Relaxed point defects in AgMg2GaTe4 (I-42m)

Each is one defect in a periodic cell, named by the atoms that it adds and removes. Nearby atoms may have rearranged, and its site needn't be the most stable one. Unless it was free, the lattice is the bulk crystal's, which may come from another functional.

Ag in place of one Te atom (Ag7Ga6Mg12Te23, charge +3), relaxed in r2SCAN+rVV10:
48
Lattice="3.2016 -9.6048 -6.1992 3.2016 9.6048 -6.1992 9.6048 -3.2016 6.1992" pbc="T T T"
Ag 5.853 -0.54 -9.861
Mg 6.512 -3.317 -9.234
Te 8.047 -4.936 -7.716
Te 11.215 -1.609 -7.668
Te 4.855 4.836 -7.697
Te 4.762 -1.645 -7.632
Ga 6.465 -6.367 -6.235
Ag 9.597 -3.312 -6.146
Ga 6.016 -0.382 -5.753
Te 11.377 -4.805 -4.656
Te 5.112 -4.72 -4.695
Te 8.04 -1.491 -4.706
Te 14.265 -1.444 -4.71
Te 11.313 1.5 -4.689
Te 4.848 1.592 -4.679
Te 7.901 4.885 -4.709
Te 4.934 7.851 -4.739
Te 8.004 -7.74 -4.638
Mg 6.93 -9.928 -3.58
Mg 2.926 -5.83 -3.635
Mg 6.526 3.134 -3.071
Mg 9.62 6.35 -3.062
Mg 9.737 -6.297 -3.044
Mg 6.522 -3.072 -2.96
Mg 12.693 -3.061 -2.992
Mg 3.182 0.052 -3.022
Mg 9.6 0.11 -3.022
Te 11.153 -8.092 -1.503
Te 8.188 -4.654 -1.489
Te 1.686 1.744 -1.456
Te 11.174 4.737 -1.463
Te 4.779 -1.57 -1.445
Te 11.094 -1.563 -1.414
Te 8.1 1.684 -1.373
Ga 9.508 -9.563 -0.151
Ga 3.283 -3.264 -0.161
Ag 0.04 0.071 -0.06
Ga 9.619 -3.129 0.068
Ag 12.753 0.069 0.05
Ga 9.663 3.235 0.052
Ag 6.405 0.058 0.168
Ag 12.647 -6.591 0.258
Ag 6.805 -6.016 0.398
Te 11.159 -4.669 1.55
Te 8.059 -1.678 1.579
Te 11.159 1.72 1.574
Mg 9.612 -6.365 3.106
Mg 9.625 0.003 3.087

Ag in place of one Te atom (Ag7Ga6Mg12Te23, charge -1), relaxed in r2SCAN+rVV10:
48
Lattice="3.2016 -9.6048 -6.1992 3.2016 9.6048 -6.1992 9.6048 -3.2016 6.1992" pbc="T T T"
Ag 6.357 -0.032 -12.28
Mg 6.34 -3.132 -9.316
Te 7.936 -4.824 -7.781
Te 11.157 -1.447 -7.789
Te 5.009 4.78 -7.768
Te 4.764 -1.615 -7.666
Ag 8.031 1.581 -7.386
Ga 6.421 -6.338 -6.273
Ga 6.398 0.087 -6.293
Ag 9.563 -3.144 -6.204
Ga 12.781 -0.075 -6.223
Ag 3.31 3.24 -6.179
Ga 6.366 6.4 -6.177
Te 8.007 -7.887 -4.849
Te 4.88 -4.841 -4.768
Te 11.29 -4.836 -4.781
Te 11.184 1.452 -4.76
Te 7.904 4.766 -4.764
Te 7.851 -1.613 -4.652
Te 14.363 -1.468 -4.597
Te 4.717 1.448 -4.586
Te 4.949 7.997 -4.595
Mg 9.652 -6.403 -3.187
Mg 6.324 -9.155 -3.06
Mg 6.396 -3.26 -3.067
Mg 12.832 -3.243 -3.091
Mg 9.552 -0.138 -3.12
Mg 6.309 3.118 -3.14
Mg 12.774 3.073 -3.108
Mg 9.52 6.376 -3.12
Mg 3.613 -6.565 -3.032
Mg 3.103 -0.022 -2.989
Te 8.226 -4.687 -1.551
Te 8.104 1.67 -1.568
Te 11.079 -8.127 -1.537
Te 4.713 -1.714 -1.478
Te 11.209 -1.642 -1.479
Te 11.155 4.731 -1.529
Te 1.591 1.689 -1.432
Ag 6.586 -6.257 -0.067
Ag 6.47 -0.041 -0.082
Ag 12.676 -6.453 -0.011
Ga 9.687 -3.17 0.019
Ga 9.606 3.202 -0.041
Te 8.067 -1.707 1.506
Te 11.142 1.678 1.453
Te 11.091 -4.775 1.56
Mg 9.611 0.002 3.072

Ag in place of one Te atom (Ag7Ga6Mg12Te23, charge -3), loosely relaxed in r2SCAN+rVV10:
48
Lattice="3.2016 -9.6048 -6.1992 3.2016 9.6048 -6.1992 9.6048 -3.2016 6.1992" pbc="T T T"
Mg 6.37 -2.987 -9.215
Ag 6.875 0.472 -8.633
Te 11.226 -1.502 -7.921
Te 4.924 4.861 -7.869
Te 7.982 -4.764 -7.747
Te 4.927 -1.472 -7.428
Ag 8.628 2.187 -6.943
Ga 6.447 -6.332 -6.269
Ag 15.968 -3.18 -6.173
Ag 9.68 -3.087 -6.226
Ag 3.343 3.293 -6.204
Ga 12.725 -0.083 -6.079
Ga 6.858 0.407 -5.95
Ga 6.328 6.344 -6.013
Te 10.886 1.641 -4.978
Te 8.06 4.479 -4.981
Te 8.019 -7.848 -4.804
Te 4.912 -4.816 -4.773
Te 11.37 -4.743 -4.674
Te 8.009 -1.658 -4.502
Te 14.589 -1.448 -4.471
Te 4.772 1.558 -4.531
Te 4.902 8.225 -4.484
Mg 12.639 3.069 -3.254
Mg 9.486 6.253 -3.279
Mg 9.623 -6.285 -3.116
Mg 9.672 -0.001 -3.09
Mg 6.427 3.219 -3.106
Mg 6.451 -3.3 -2.986
Mg 13.013 -3.188 -2.987
Mg 3.156 -0.055 -3.041
Mg 6.395 -9.01 -2.843
Mg 3.769 -6.427 -2.816
Te 11.057 -8.104 -1.576
Te 4.695 -1.741 -1.488
Te 11.235 -1.633 -1.468
Te 1.641 1.717 -1.505
Te 8.109 1.687 -1.45
Te 11.137 4.749 -1.536
Te 7.996 -4.909 -1.345
Ag 12.674 -6.45 -0.065
Ga 9.599 -3.234 -0.104
Ag 6.409 -0.075 -0.062
Ga 9.631 3.249 0.034
Te 11.068 -4.761 1.521
Te 8.081 -1.717 1.49
Te 11.217 1.751 1.518
Mg 9.594 0.048 3.052

Ag in place of one Te atom (Ag7Ga6Mg12Te23, charge +2, atomic moments summing to 0.5 μB), relaxed in r2SCAN+rVV10:
48
Lattice="3.2016 -9.6048 -6.1992 3.2016 9.6048 -6.1992 9.6048 -3.2016 6.1992" pbc="T T T"
Ag 5.947 -0.456 -9.775
Mg 6.457 -3.278 -9.216
Te 8.026 -4.913 -7.729
Te 11.222 -1.593 -7.693
Te 4.893 4.841 -7.713
Te 4.811 -1.622 -7.619
Ga 6.449 -6.349 -6.248
Ag 9.613 -3.315 -6.168
Ag 3.087 -3.34 -5.957
Ga 5.61 -0.779 -5.208
Te 8.121 -1.43 -4.789
Te 4.918 7.824 -4.778
Te 8.004 -7.766 -4.682
Te 11.358 -4.82 -4.67
Te 5.131 -4.723 -4.673
Te 14.216 -1.457 -4.695
Te 11.335 1.503 -4.657
Te 4.861 1.675 -4.707
Te 7.918 4.897 -4.706
Mg 2.903 -5.821 -3.689
Mg 6.902 -9.946 -3.614
Mg 9.717 -6.317 -3.059
Mg 6.655 -3.007 -3.053
Mg 3.221 0.183 -3.06
Mg 6.498 3.143 -3.078
Mg 9.637 6.371 -3.08
Mg 12.724 -3.161 -2.95
Mg 9.607 0.051 -3.025
Te 11.159 -8.072 -1.488
Te 8.186 -4.661 -1.485
Te 4.784 -1.579 -1.546
Te 11.161 4.73 -1.475
Te 11.132 -1.591 -1.418
Te 1.644 1.742 -1.425
Te 8.111 1.684 -1.409
Ga 3.331 -3.247 -0.184
Ga 9.505 -9.551 -0.148
Ag 12.787 -12.742 -0.03
Ag 12.757 0.099 0.02
Ga 9.649 3.226 0.05
Ga 9.646 -3.142 0.062
Ag 6.385 0.033 0.082
Ag 6.831 -6.016 0.431
Te 8.063 -1.664 1.54
Te 11.181 -4.639 1.579
Te 11.155 1.715 1.558
Mg 9.645 -6.353 3.116
Mg 9.615 0.01 3.085

Ag in place of one Te atom (Ag7Ga6Mg12Te23, charge -2, atomic moments summing to 0.5 μB), loosely relaxed in r2SCAN+rVV10:
48
Lattice="3.2016 -9.6048 -6.1992 3.2016 9.6048 -6.1992 9.6048 -3.2016 6.1992" pbc="T T T"
Mg 6.384 -3.021 -9.23
Ag 6.879 0.487 -8.578
Te 11.235 -1.501 -7.912
Te 4.906 4.836 -7.855
Te 7.973 -4.772 -7.726
Te 4.989 -1.41 -7.462
Ag 8.539 2.1 -6.851
Ga 6.454 -6.337 -6.24
Ag 9.668 -3.088 -6.233
Ga 12.755 -0.057 -6.182
Ag 3.307 3.269 -6.194
Ag 15.962 -3.198 -6.119
Ga 6.331 6.354 -6.122
Ga 6.807 0.406 -5.873
Te 10.95 1.589 -5.001
Te 7.994 4.544 -5.002
Te 8.019 -7.843 -4.758
Te 4.936 -4.809 -4.73
Te 11.377 -4.749 -4.704
Te 7.998 -1.649 -4.51
Te 14.496 -1.41 -4.541
Te 4.742 1.559 -4.501
Te 4.945 8.116 -4.549
Mg 12.655 3.074 -3.274
Mg 9.502 6.256 -3.289
Mg 9.65 -6.265 -3.115
Mg 9.677 -0.009 -3.098
Mg 6.411 3.23 -3.104
Mg 6.468 -3.277 -2.961
Mg 12.988 -3.182 -3.016
Mg 3.126 -0.033 -2.997
Mg 6.363 -9.107 -2.906
Mg 3.674 -6.453 -2.887
Te 11.108 -8.066 -1.565
Te 11.155 4.749 -1.555
Te 4.706 -1.713 -1.474
Te 11.225 -1.649 -1.468
Te 1.626 1.721 -1.451
Te 8.114 1.689 -1.48
Te 8.044 -4.87 -1.346
Ga 9.619 -3.219 -0.067
Ag 12.738 -6.432 -0.008
Ag 6.424 -0.041 -0.033
Ga 9.641 3.248 0.003
Te 11.097 -4.749 1.523
Te 8.095 -1.708 1.495
Te 11.206 1.752 1.512
Mg 9.618 0.042 3.064

Ag in place of one Mg atom (Ag7Ga6Mg11Te24, charge -1), relaxed in r2SCAN+rVV10:
48
Lattice="3.2016 -9.6048 -6.1992 3.2016 9.6048 -6.1992 9.6048 -3.2016 6.1992" pbc="T T T"
Mg 6.406 -3.182 -9.299
Mg 9.577 0.025 -9.276
Te 7.944 -4.874 -7.723
Te 4.884 -1.508 -7.702
Te 11.271 -1.53 -7.72
Te 7.934 1.547 -7.692
Te 4.881 4.855 -7.697
Ga 6.384 -6.354 -6.191
Ag 3.224 -3.202 -6.211
Ag 9.605 -3.197 -6.207
Ga 12.818 -0.051 -6.179
Ga 6.454 0.016 -6.216
Ag 3.212 3.224 -6.193
Ag 9.61 3.172 -6.192
Ga 6.356 6.385 -6.211
Te 7.914 -7.922 -4.706
Te 4.863 -4.876 -4.705
Te 11.272 -4.88 -4.691
Te 7.939 -1.537 -4.678
Te 14.347 -1.535 -4.707
Te 4.885 1.513 -4.704
Te 11.302 1.515 -4.689
Te 7.93 4.881 -4.712
Te 4.87 7.949 -4.7
Ag 3.201 -6.41 -3.11
Mg 9.596 -6.42 -3.096
Mg 6.383 -3.227 -3.121
Mg 12.829 -3.181 -3.123
Mg 3.213 -0.004 -3.1
Mg 9.622 -0.004 -3.1
Mg 6.41 3.201 -3.122
Mg 12.835 3.174 -3.072
Mg 9.595 6.399 -3.108
Te 11.121 -8.087 -1.489
Te 8.071 -4.736 -1.498
Te 4.723 -1.693 -1.499
Te 11.145 -1.677 -1.489
Te 1.688 1.675 -1.506
Te 8.074 1.666 -1.506
Te 11.124 4.718 -1.517
Ga 9.608 -3.208 -0.004
Ag 6.386 -0.001 -0.004
Ga 9.598 3.204 -0.003
Te 11.135 -4.735 1.501
Te 8.08 -1.674 1.498
Te 11.121 1.682 1.513
Mg 9.601 0 3.117
Ag 9.585 -3.193 6.185

Ag in place of one Ga atom (Ag7Ga5Mg12Te24, charge -2), relaxed in r2SCAN+rVV10:
48
Lattice="3.2016 -9.6048 -6.1992 3.2016 9.6048 -6.1992 9.6048 -3.2016 6.1992" pbc="T T T"
Mg 6.312 -3.194 -9.316
Te 4.804 -1.588 -7.791
Te 8.013 1.598 -7.786
Te 7.894 -4.819 -7.697
Te 11.252 -1.535 -7.731
Te 4.898 4.868 -7.714
Ga 6.383 -6.351 -6.201
Ag 9.575 -3.171 -6.172
Ag 6.41 -0.002 -6.208
Ga 12.768 -0.031 -6.196
Ag 9.598 3.19 -6.209
Ag 15.968 -3.224 -6.129
Ag 3.274 3.206 -6.147
Te 7.969 -7.917 -4.779
Te 11.245 -4.899 -4.758
Te 4.871 -4.806 -4.719
Te 14.3 -1.515 -4.663
Te 11.266 1.503 -4.673
Te 7.922 4.862 -4.676
Te 4.889 7.912 -4.676
Te 7.999 -1.588 -4.595
Te 4.818 1.575 -4.587
Mg 6.407 -9.519 -3.127
Mg 3.285 -6.406 -3.112
Mg 9.593 -6.399 -3.118
Mg 12.796 -3.29 -3.113
Mg 6.491 -3.214 -3.085
Mg 9.633 -0.109 -3.076
Mg 3.202 0.079 -3.062
Mg 6.318 3.206 -3.084
Mg 12.815 3.184 -3.103
Te 8.097 1.671 -1.566
Te 11.081 -8.108 -1.512
Te 4.727 -1.696 -1.521
Te 11.223 -1.691 -1.456
Te 11.13 4.715 -1.498
Te 8.123 -4.758 -1.44
Te 1.611 1.683 -1.435
Ag 12.77 -6.396 -0.094
Ag 6.438 -0.016 -0.073
Ga 3.211 -3.204 0.002
Ga 9.672 -3.209 0.008
Ga 9.576 3.168 -0.013
Te 11.162 -4.736 1.542
Te 8.091 -1.686 1.489
Te 11.108 1.637 1.455
Mg 6.402 -3.206 3.093
Mg 9.598 0.001 3.104

Ag in place of one Ga atom (Ag7Ga5Mg12Te24, charge -1, atomic moments summing to 0.7 μB), relaxed in r2SCAN+rVV10:
48
Lattice="3.2016 -9.6048 -6.1992 3.2016 9.6048 -6.1992 9.6048 -3.2016 6.1992" pbc="T T T"
Ag 6.37 -0.013 -12.333
Mg 6.325 -3.179 -9.335
Te 4.78 -1.606 -7.782
Te 8.032 1.591 -7.769
Te 7.888 -4.818 -7.705
Te 11.241 -1.531 -7.725
Te 4.901 4.847 -7.704
Ga 6.385 -6.361 -6.203
Ag 9.55 -3.152 -6.179
Ag 6.396 -0.005 -6.243
Ga 12.771 -0.029 -6.203
Ga 6.405 6.392 -6.187
Ag 3.285 3.177 -6.146
Te 7.973 -7.916 -4.785
Te 11.234 -4.886 -4.767
Te 4.865 -4.822 -4.72
Te 14.304 -1.516 -4.672
Te 11.277 1.518 -4.687
Te 7.935 4.863 -4.685
Te 4.89 7.922 -4.684
Te 7.964 -1.544 -4.576
Te 4.849 1.532 -4.558
Mg 6.414 -9.522 -3.144
Mg 3.279 -6.423 -3.112
Mg 9.592 -6.408 -3.123
Mg 12.8 -3.28 -3.133
Mg 6.435 -3.223 -3.07
Mg 9.659 -0.054 -3.063
Mg 6.361 3.23 -3.071
Mg 12.821 3.181 -3.095
Mg 3.176 0.033 -3.036
Te 11.083 -8.107 -1.513
Te 8.124 -4.741 -1.47
Te 4.722 -1.697 -1.498
Te 11.219 -1.698 -1.462
Te 8.095 1.671 -1.546
Te 11.141 4.726 -1.501
Te 1.617 1.687 -1.447
Ag 12.759 -6.412 -0.07
Ag 6.44 -0.021 -0.061
Ag 6.417 -6.4 -0.016
Ga 9.657 -3.21 0.012
Ga 9.595 3.183 -0.031
Te 11.155 -4.741 1.534
Te 8.088 -1.687 1.49
Te 11.119 1.631 1.455
Mg 6.4 -3.202 3.097
Mg 9.591 -0.003 3.103

Mg in place of one Te atom (Ag6Ga6Mg13Te23, charge +2), relaxed in r2SCAN+rVV10:
48
Lattice="3.2016 -9.6048 -6.1992 3.2016 9.6048 -6.1992 9.6048 -3.2016 6.1992" pbc="T T T"
Mg 6.338 -3.199 -9.291
Te 11.179 -1.643 -7.787
Te 4.773 4.724 -7.766
Te 7.906 -4.826 -7.712
Te 4.967 -1.414 -7.708
Ga 6.56 0.231 -6.388
Ga 6.364 -6.386 -6.307
Ag 3.282 -3.104 -6.204
Ag 9.532 -3.22 -6.114
Mg 8.432 1.98 -6.016
Ag 3.19 3.181 -6.028
Te 14.224 -1.62 -4.839
Te 11.139 1.36 -4.797
Te 7.806 4.686 -4.788
Te 4.812 7.797 -4.835
Te 7.939 -7.792 -4.73
Te 11.288 -4.868 -4.738
Te 4.935 -4.843 -4.734
Te 7.868 -1.513 -4.732
Te 4.829 1.425 -4.673
Mg 6.827 -9.998 -3.709
Mg 2.889 -6.133 -3.584
Mg 12.724 3.125 -3.166
Mg 9.577 6.272 -3.154
Mg 9.692 -6.394 -3.109
Mg 12.785 -3.243 -3.084
Mg 6.383 -3.133 -3.11
Mg 3.129 -0.049 -3.102
Mg 9.517 -0.177 -3.006
Mg 6.231 3.081 -3.011
Te 8.186 -4.614 -1.617
Te 11.098 4.642 -1.552
Te 11.159 -8.055 -1.477
Te 4.697 -1.688 -1.48
Te 11.222 -1.646 -1.454
Te 8.05 1.631 -1.518
Te 1.626 1.66 -1.521
Ga 9.574 -9.681 -0.212
Ga 3.126 -3.297 -0.189
Ga 9.656 -3.135 -0.003
Ag 6.351 0.021 0.037
Ga 9.569 3.157 -0.008
Ag 7.146 -5.714 0.593
Te 11.071 -4.781 1.484
Te 8.011 -1.719 1.487
Te 11.08 1.672 1.524
Mg 9.548 -0.03 3.073
Ag 9.574 -3.26 6.09

Mg in place of one Te atom (Ag6Ga6Mg13Te23, charge +4), relaxed in r2SCAN+rVV10:
48
Lattice="3.2016 -9.6048 -6.1992 3.2016 9.6048 -6.1992 9.6048 -3.2016 6.1992" pbc="T T T"
Mg 6.674 -3.319 -9.067
Te 4.872 -1.524 -7.818
Te 4.929 4.83 -7.69
Te 8.146 -5 -7.617
Te 11.238 -1.552 -7.625
Ag 3.322 -9.469 -6.218
Ga 6.471 -6.358 -6.148
Ag 9.659 -3.263 -6.117
Ag 3.2 -3.131 -6.112
Ag 3.188 3.35 -6.141
Ga 6.062 -0.334 -5.844
Mg 14.491 -4.705 -4.755
Te 11.486 -4.796 -4.663
Te 5.052 -4.684 -4.719
Te 14.314 -1.567 -4.666
Te 7.983 -1.537 -4.7
Te 11.32 1.51 -4.669
Te 4.837 1.579 -4.71
Te 7.95 4.907 -4.691
Te 4.839 7.897 -4.704
Te 7.991 -7.69 -4.503
Mg 6.88 -9.896 -3.526
Mg 3.047 -5.996 -3.526
Mg 9.577 0.081 -3.082
Mg 6.526 3.133 -3.142
Mg 9.819 -6.287 -2.96
Mg 3.221 0.041 -2.995
Mg 9.605 6.439 -3.046
Mg 6.462 -3.099 -2.92
Mg 12.663 -2.923 -2.846
Te 8.241 -4.595 -1.484
Te 1.738 1.789 -1.464
Te 11.171 4.707 -1.509
Te 11.209 -8.059 -1.396
Te 4.775 -1.562 -1.365
Te 7.96 1.55 -1.405
Te 11.04 -1.458 -1.319
Ga 3.254 -3.219 -0.066
Ga 9.535 3.116 -0.146
Ga 9.589 -9.581 -0.048
Ga 9.613 -3.099 0.146
Ag 6.301 0.039 0.342
Ag 6.847 -5.998 0.365
Te 11.189 -4.644 1.562
Te 11.2 1.869 1.554
Te 8.104 -1.607 1.661
Mg 9.708 -6.412 3.078
Mg 9.665 0.111 3.142

Mg in place of one Te atom (Ag6Ga6Mg13Te23, charge -2), loosely relaxed in r2SCAN+rVV10:
48
Lattice="3.2016 -9.6048 -6.1992 3.2016 9.6048 -6.1992 9.6048 -3.2016 6.1992" pbc="T T T"
Ag 6.382 0.043 -12.261
Te 8.127 -1.375 -10.601
Mg 6.37 -3.079 -9.233
Mg 6.68 0.306 -8.76
Te 11.28 -1.513 -7.914
Te 8.018 -4.78 -7.774
Te 4.905 4.892 -7.842
Te 4.876 -1.486 -7.494
Ag 8.382 1.994 -7.098
Ga 6.483 -6.318 -6.27
Ag 9.651 -3.05 -6.258
Ag 3.374 3.257 -6.195
Ga 12.662 -0.002 -6.064
Ga 6.71 0.336 -5.92
Ga 6.41 6.252 -5.94
Te 10.814 1.727 -5.029
Te 8.175 4.347 -5.017
Te 8.082 -7.813 -4.82
Te 4.983 -4.733 -4.803
Te 11.364 -4.733 -4.735
Te 7.997 -1.604 -4.529
Te 4.757 1.528 -4.476
Te 14.569 -1.406 -4.416
Mg 12.629 3.088 -3.27
Mg 9.525 6.203 -3.284
Mg 9.679 -6.258 -3.121
Mg 9.669 0.054 -3.113
Mg 6.482 3.198 -3.122
Mg 6.475 -3.229 -2.958
Mg 12.897 -3.169 -3.019
Mg 3.139 -0.073 -2.956
Mg 6.533 -9.013 -2.875
Mg 3.744 -6.263 -2.875
Te 11.055 -8.11 -1.569
Te 11.212 -1.597 -1.467
Te 11.192 4.768 -1.5
Te 8.082 -4.827 -1.386
Te 4.695 -1.753 -1.431
Te 1.64 1.723 -1.445
Te 8.126 1.683 -1.431
Ga 9.627 -3.195 -0.073
Ag 6.439 -0.092 -0.054
Ag 12.629 -6.475 -0.021
Ga 9.663 3.253 0.018
Te 11.086 -4.736 1.528
Te 8.095 -1.724 1.51
Te 11.209 1.719 1.509
Mg 9.604 0.034 3.083

Mg in place of one Te atom (Ag6Ga6Mg13Te23, charge +3, atomic moments summing to 0.6 μB), relaxed in r2SCAN+rVV10:
48
Lattice="3.2016 -9.6048 -6.1992 3.2016 9.6048 -6.1992 9.6048 -3.2016 6.1992" pbc="T T T"
Mg 6.636 -3.358 -9.124
Te 5.136 -1.293 -8.039
Te 4.959 4.812 -7.702
Te 8.129 -5.006 -7.645
Te 11.279 -1.475 -7.623
Ag 3.262 -9.493 -6.161
Ag 9.662 -3.246 -6.174
Ga 6.478 -6.345 -6.134
Ag 3.564 -2.759 -6.123
Ga 5.459 -0.906 -5.325
Te 7.982 -1.53 -4.795
Te 4.855 7.855 -4.758
Te 11.43 -4.835 -4.721
Mg 14.418 -4.779 -4.739
Te 5.083 -4.677 -4.685
Te 14.26 -1.551 -4.68
Te 4.808 1.587 -4.75
Te 7.939 4.944 -4.654
Te 11.347 1.508 -4.615
Te 8.007 -7.721 -4.512
Mg 6.834 -9.908 -3.525
Mg 3.056 -6.035 -3.541
Mg 6.468 3.103 -3.198
Mg 9.535 0.005 -3.148
Mg 6.627 -3.083 -2.955
Mg 3.221 0.184 -2.982
Mg 9.613 6.467 -3.026
Mg 9.826 -6.312 -2.933
Mg 12.636 -3.007 -2.868
Te 4.791 -1.575 -1.47
Te 7.948 1.53 -1.478
Te 11.159 4.689 -1.508
Te 8.24 -4.648 -1.408
Te 11.031 -1.488 -1.366
Te 1.676 1.798 -1.391
Te 11.344 -7.888 -1.26
Ga 9.51 3.067 -0.17
Ga 9.651 -9.487 -0.054
Ga 3.294 -3.207 -0.109
Ag 12.787 0.12 0.013
Ga 9.629 -3.086 0.155
Ag 6.289 0.017 0.265
Ag 6.842 -5.998 0.485
Te 11.173 1.804 1.507
Te 11.221 -4.6 1.586
Te 8.103 -1.578 1.664
Mg 9.747 -6.399 3.093
Mg 9.624 0.156 3.203

Mg in place of one Te atom (Ag6Ga6Mg13Te23, charge +1, atomic moments summing to 0.6 μB), relaxed in r2SCAN+rVV10:
48
Lattice="3.2016 -9.6048 -6.1992 3.2016 9.6048 -6.1992 9.6048 -3.2016 6.1992" pbc="T T T"
Mg 6.318 -3.181 -9.274
Te 11.226 -1.719 -7.828
Te 4.738 4.793 -7.807
Te 7.901 -4.835 -7.717
Te 4.915 -1.479 -7.631
Ga 6.565 0.237 -6.469
Ga 6.361 -6.393 -6.3
Ga 6.251 6.364 -6.322
Ag 3.232 -3.173 -6.16
Ag 9.524 -3.196 -6.143
Ag 3.231 3.189 -6.066
Mg 8.409 1.971 -5.929
Te 11.092 1.367 -4.858
Te 14.37 -1.708 -4.765
Te 7.786 4.677 -4.849
Te 4.735 7.902 -4.793
Te 7.913 -7.789 -4.685
Te 4.939 -4.864 -4.697
Te 11.287 -4.848 -4.743
Te 7.869 -1.488 -4.736
Te 4.853 1.438 -4.69
Mg 6.83 -10.023 -3.672
Mg 2.935 -6.184 -3.486
Mg 12.65 3.113 -3.223
Mg 9.569 6.222 -3.215
Mg 9.723 -6.403 -3.099
Mg 12.824 -3.264 -3.069
Mg 6.374 -3.096 -3.107
Mg 3.156 -0.049 -3.13
Mg 9.51 -0.119 -3.014
Mg 6.266 3.092 -3.021
Te 8.198 -4.594 -1.64
Te 1.646 1.677 -1.57
Te 11.094 4.647 -1.562
Te 11.182 -8.071 -1.484
Te 4.673 -1.671 -1.467
Te 11.231 -1.627 -1.487
Te 8.017 1.621 -1.461
Ga 9.631 -9.764 -0.14
Ga 9.674 -3.124 -0.032
Ga 9.568 3.172 -0.01
Ag 6.313 0.007 0.093
Ag 7.144 -5.7 0.562
Te 11.051 -4.771 1.488
Te 8.031 -1.728 1.482
Te 11.106 1.681 1.492
Mg 9.556 0.003 3.048
Ag 9.599 -3.239 6.018

Mg in place of one Te atom (Ag6Ga6Mg13Te23, charge -1, atomic moments summing to 0.5 μB), loosely relaxed in r2SCAN+rVV10:
48
Lattice="3.2016 -9.6048 -6.1992 3.2016 9.6048 -6.1992 9.6048 -3.2016 6.1992" pbc="T T T"
Ag 6.377 0.017 -12.183
Mg 6.38 -3.11 -9.238
Mg 6.703 0.312 -8.82
Te 11.274 -1.513 -7.871
Te 4.892 4.864 -7.805
Te 8.001 -4.782 -7.735
Te 4.936 -1.436 -7.518
Ag 8.351 1.965 -7.088
Ga 6.472 -6.328 -6.251
Ag 9.639 -3.067 -6.226
Ga 12.73 0.009 -6.192
Ag 3.332 3.235 -6.161
Ga 6.401 6.312 -6.112
Ga 6.711 0.351 -5.892
Te 10.936 1.621 -5.013
Te 8.037 4.5 -5.008
Te 8.089 -7.81 -4.807
Te 4.988 -4.726 -4.78
Te 11.368 -4.743 -4.731
Te 7.983 -1.608 -4.52
Te 14.492 -1.358 -4.463
Te 4.742 1.523 -4.463
Te 4.997 8.115 -4.457
Mg 12.647 3.098 -3.265
Mg 9.538 6.225 -3.268
Mg 9.664 -6.236 -3.113
Mg 9.683 0.013 -3.108
Mg 6.433 3.213 -3.109
Mg 12.878 -3.161 -3.024
Mg 6.542 -9.065 -2.914
Mg 3.697 -6.269 -2.918
Mg 6.494 -3.247 -2.941
Mg 3.101 -0.046 -2.948
Te 11.103 -8.076 -1.575
Te 8.137 1.697 -1.482
Te 11.2 4.769 -1.498
Te 4.713 -1.711 -1.44
Te 11.2 -1.625 -1.444
Te 1.612 1.713 -1.395
Te 8.061 -4.853 -1.346
Ag 12.679 -6.447 0.007
Ga 9.614 -3.21 -0.05
Ag 6.474 -0.052 -0.043
Ga 9.655 3.249 0.002
Te 11.1 -4.74 1.533
Te 8.095 -1.716 1.515
Te 11.194 1.724 1.507
Mg 9.628 0.014 3.081

Mg in place of one Te atom (Ag6Ga6Mg13Te23, charge -3, atomic moments summing to 0.6 μB), loosely relaxed in r2SCAN+rVV10:
48
Lattice="3.2016 -9.6048 -6.1992 3.2016 9.6048 -6.1992 9.6048 -3.2016 6.1992" pbc="T T T"
Ag 6.33 0.039 -12.225
Te 8.097 -1.266 -10.488
Mg 6.377 -3.023 -9.193
Mg 6.715 0.368 -8.648
Te 11.222 -1.581 -8.077
Te 4.836 4.847 -7.949
Te 7.988 -4.794 -7.759
Te 4.871 -1.484 -7.43
Ag 8.455 2.025 -6.99
Ga 6.459 -6.343 -6.254
Ag 9.65 -3.031 -6.306
Ga 12.75 -0.208 -6.162
Ag 3.375 3.262 -6.204
Ga 6.711 0.379 -5.874
Ga 6.225 6.27 -5.948
Te 10.885 1.598 -5.083
Te 8.108 4.359 -5.045
Te 8.083 -7.813 -4.811
Te 4.97 -4.76 -4.769
Te 11.403 -4.671 -4.76
Te 8.007 -1.607 -4.539
Te 4.729 1.551 -4.444
Te 14.65 -1.399 -4.273
Mg 9.501 6.165 -3.363
Mg 12.59 3.039 -3.344
Mg 9.71 -6.218 -3.169
Mg 9.688 0.055 -3.131
Mg 6.484 3.219 -3.118
Mg 6.47 -3.213 -2.965
Mg 12.947 -3.16 -2.982
Mg 3.13 -0.093 -2.946
Mg 6.535 -8.959 -2.8
Mg 3.797 -6.26 -2.751
Te 11.063 -8.085 -1.646
Te 11.207 -1.605 -1.466
Te 11.201 4.773 -1.546
Te 8.083 -4.837 -1.404
Te 4.689 -1.765 -1.44
Te 1.609 1.711 -1.442
Te 8.142 1.693 -1.434
Ga 9.626 -3.204 -0.082
Ag 6.433 -0.096 -0.069
Ag 12.626 -6.512 -0.025
Ga 9.686 3.28 0.005
Te 11.078 -4.752 1.52
Te 8.108 -1.723 1.499
Te 11.249 1.761 1.503
Mg 9.628 0.063 3.053
